Relaxed crystal structures

NaSr3SiS3 (I-43m), relaxed in r2SCAN:
{"group": "I-43m", "cell": {"a": 11.991}, "sites": [["Si", "8c", 0.0715, 0.0715, 0.0715], ["Na", "8c", 0.8463, 0.8463, 0.8463], ["Sr", "24g", 0.1192, 0.1192, 0.3722], ["S", "24g", 0.8692, 0.8692, 0.6171]]}

NaSr4SiS4 (P-42m), relaxed in r2SCAN:
{"group": "P-42m", "cell": {"a": 6.03, "c": 29.79}, "sites": [["Si", "4n", 0.1422, 0.1422, 0.0288], ["Na", "4n", 0.3029, 0.3029, 0.9449], ["Sr", "4n", 0.238, 0.238, 0.1447], ["S", "4n", 0.2625, 0.2625, 0.854], ["S", "4n", 0.2462, 0.2462, 0.246], ["Sr", "4n", 0.2534, 0.2534, 0.7536], ["Sr", "4n", 0.249, 0.249, 0.3477], ["S", "4n", 0.2511, 0.2511, 0.6522], ["S", "4n", 0.2498, 0.2498, 0.4492], ["Sr", "4n", 0.2502, 0.2502, 0.5507]]}

NaSr4SiS4 (Pban), relaxed in r2SCAN:
{"group": "Pban", "origin": 2, "cell": {"a": 6.041, "b": 12.008, "c": 29.654}, "sites": [["Na", "8m", 0.1048, 0.0976, 0.0514], ["Sr", "8m", 0.0006, 0.1249, 0.449], ["Sr", "8m", 0.0023, 0.6255, 0.653], ["Sr", "8m", 0.0071, 0.1233, 0.245], ["Sr", "8m", 0.0192, 0.6306, 0.8565], ["Si", "8m", 0.1121, 0.6795, 0.9703], ["S", "8m", 0.0006, 0.6251, 0.551], ["S", "8m", 0.0024, 0.1245, 0.347], ["S", "8m", 0.0073, 0.6269, 0.7551], ["S", "8m", 0.0207, 0.1188, 0.1437]]}

NaSr3SiS3 (Pban), relaxed in r2SCAN:
{"group": "Pban", "origin": 2, "cell": {"a": 6.04, "b": 11.984, "c": 23.612}, "sites": [["Na", "8m", 0.1044, 0.0975, 0.0647], ["Sr", "8m", 0.0016, 0.6253, 0.5641], ["Sr", "8m", 0.0069, 0.1233, 0.3078], ["Sr", "8m", 0.0191, 0.6306, 0.8197], ["Si", "8m", 0.1122, 0.6793, 0.9627], ["S", "8m", 0.0017, 0.1246, 0.436], ["S", "8m", 0.0071, 0.6269, 0.6923], ["S", "8m", 0.0204, 0.1188, 0.1805]]}

LiSr4SiS4 (Pban), relaxed in r2SCAN:
{"group": "Pban", "origin": 2, "cell": {"a": 6.029, "b": 12.036, "c": 29.173}, "sites": [["Li", "8m", 0.033, 0.1217, 0.0551], ["Sr", "8m", 0.0005, 0.1249, 0.4482], ["Sr", "8m", 0.0021, 0.6254, 0.6555], ["Sr", "8m", 0.0063, 0.1236, 0.2408], ["Sr", "8m", 0.0167, 0.629, 0.8627], ["Si", "8m", 0.1073, 0.6778, 0.9715], ["S", "8m", 0.0005, 0.6251, 0.5518], ["S", "8m", 0.0022, 0.1246, 0.3445], ["S", "8m", 0.0066, 0.6266, 0.7593], ["S", "8m", 0.0204, 0.1193, 0.1378]]}

NaCa3SiS3 (Pban), relaxed in r2SCAN:
{"group": "Pban", "origin": 2, "cell": {"a": 5.734, "b": 11.352, "c": 22.694}, "sites": [["Na", "8m", 0.1117, 0.092, 0.0678], ["Ca", "8m", 0.0013, 0.6253, 0.5627], ["Ca", "8m", 0.0057, 0.1235, 0.3118], ["Ca", "8m", 0.0164, 0.6304, 0.8127], ["Si", "8m", 0.1058, 0.6763, 0.9612], ["S", "8m", 0.0013, 0.1247, 0.4373], ["S", "8m", 0.0056, 0.6266, 0.6882], ["S", "8m", 0.016, 0.1198, 0.187]]}

KBa3SiS3 (Pban), relaxed in r2SCAN:
{"group": "Pban", "origin": 2, "cell": {"a": 6.442, "b": 12.772, "c": 25.397}, "sites": [["K", "8m", 0.1163, 0.0935, 0.0655], ["Ba", "8m", 0.0017, 0.6254, 0.5634], ["Ba", "8m", 0.007, 0.1232, 0.3103], ["Ba", "8m", 0.0199, 0.6312, 0.8156], ["Si", "8m", 0.1214, 0.6839, 0.9651], ["S", "8m", 0.0017, 0.1245, 0.4371], ["S", "8m", 0.0075, 0.6272, 0.6906], ["S", "8m", 0.0191, 0.1185, 0.1863]]}

NaBa3SiS3 (Pban), relaxed in r2SCAN:
{"group": "Pban", "origin": 2, "cell": {"a": 6.395, "b": 12.725, "c": 24.661}, "sites": [["Na", "8m", 0.0876, 0.1077, 0.0632], ["Ba", "8m", 0.002, 0.6254, 0.5653], ["Ba", "8m", 0.0085, 0.1232, 0.3041], ["Ba", "8m", 0.0229, 0.6305, 0.8258], ["Si", "8m", 0.1191, 0.6827, 0.9644], ["S", "8m", 0.0022, 0.1245, 0.4348], ["S", "8m", 0.0091, 0.6273, 0.6962], ["S", "8m", 0.0271, 0.1176, 0.1752]]}

NaSr3SiS3 (P-1), relaxed in r2SCAN:
{"group": "P-1", "cell": {"a": 11.29, "b": 7.365, "c": 21.39, "alpha": 97.14, "beta": 77.33, "gamma": 89.73}, "sites": [["Si", "2i", 0.8752, 0.7744, 0.9769], ["Si", "2i", 0.7177, 0.9155, 0.0664], ["Si", "2i", 0.6962, 0.6085, 0.0158], ["Si", "2i", 0.6828, 0.8659, 0.9572], ["Na", "2i", 0.4485, 0.7608, 0.0522], ["Na", "2i", 0.808, 0.5212, 0.8701], ["Na", "2i", 0.867, 0.1833, 0.9807], ["Na", "2i", 0.8856, 0.5862, 0.092], ["S", "2i", 0.0454, 0.7842, 0.1436], ["S", "2i", 0.3864, 0.6397, 0.1704], ["S", "2i", 0.7357, 0.4582, 0.195], ["S", "2i", 0.073, 0.3169, 0.2351], ["S", "2i", 0.427, 0.1649, 0.2535], ["S", "2i", 0.7646, 0.005, 0.2902], ["S", "2i", 0.1083, 0.8544, 0.3268], ["S", "2i", 0.456, 0.6986, 0.3544], ["S", "2i", 0.7938, 0.5412, 0.3903], ["S", "2i", 0.1415, 0.3873, 0.4204], ["S", "2i", 0.4848, 0.2319, 0.4511], ["S", "2i", 0.8257, 0.0763, 0.4855], ["Sr", "2i", 0.5441, 0.312, 0.129], ["Sr", "2i", 0.9034, 0.1231, 0.1641], ["Sr", "2i", 0.2275, 0.9778, 0.1999], ["Sr", "2i", 0.5807, 0.8133, 0.2247], ["Sr", "2i", 0.9194, 0.6593, 0.2637], ["Sr", "2i", 0.2646, 0.5094, 0.2935], ["Sr", "2i", 0.6103, 0.35, 0.3227], ["Sr", "2i", 0.9503, 0.1963, 0.3585], ["Sr", "2i", 0.2988, 0.0431, 0.3867], ["Sr", "2i", 0.6402, 0.8869, 0.4201], ["Sr", "2i", 0.9837, 0.7323, 0.4528], ["Sr", "2i", 0.33, 0.5783, 0.483]]}

NaSr3SiS3 (P-1), relaxed in r2SCAN:
{"group": "P-1", "cell": {"a": 11.358, "b": 7.407, "c": 21.683, "alpha": 97.2, "beta": 75.82, "gamma": 89.14}, "sites": [["Si", "2i", 0.8906, 0.774, 0.9792], ["Si", "2i", 0.7438, 0.9159, 0.0743], ["Si", "2i", 0.7089, 0.6211, 0.025], ["Si", "2i", 0.6962, 0.8911, 0.9718], ["Na", "2i", 0.4585, 0.7625, 0.0454], ["Sr", "2i", 0.7832, 0.5381, 0.8762], ["Na", "2i", 0.8669, 0.1913, 0.9834], ["Na", "2i", 0.9004, 0.5812, 0.095], ["S", "2i", 0.064, 0.783, 0.1457], ["S", "2i", 0.4047, 0.6389, 0.1693], ["S", "2i", 0.7568, 0.4648, 0.2017], ["S", "2i", 0.089, 0.3142, 0.2362], ["S", "2i", 0.4362, 0.16, 0.2592], ["S", "2i", 0.7759, 0.0052, 0.2924], ["S", "2i", 0.1179, 0.8521, 0.3283], ["S", "2i", 0.464, 0.6977, 0.3555], ["S", "2i", 0.8004, 0.5406, 0.3919], ["S", "2i", 0.1455, 0.3872, 0.4207], ["S", "2i", 0.4875, 0.2319, 0.4522], ["S", "2i", 0.8269, 0.0762, 0.4851], ["Na", "2i", 0.5727, 0.3243, 0.1472], ["Sr", "2i", 0.9141, 0.1233, 0.167], ["Sr", "2i", 0.245, 0.9738, 0.205], ["Sr", "2i", 0.5958, 0.8101, 0.2248], ["Sr", "2i", 0.9289, 0.6615, 0.2675], ["Sr", "2i", 0.2803, 0.5075, 0.296], ["Sr", "2i", 0.6192, 0.3485, 0.3239], ["Sr", "2i", 0.9573, 0.1955, 0.3602], ["Sr", "2i", 0.3057, 0.0428, 0.388], ["Sr", "2i", 0.644, 0.8865, 0.4206], ["Sr", "2i", 0.9863, 0.7318, 0.4536], ["Sr", "2i", 0.3311, 0.5781, 0.4831]]}
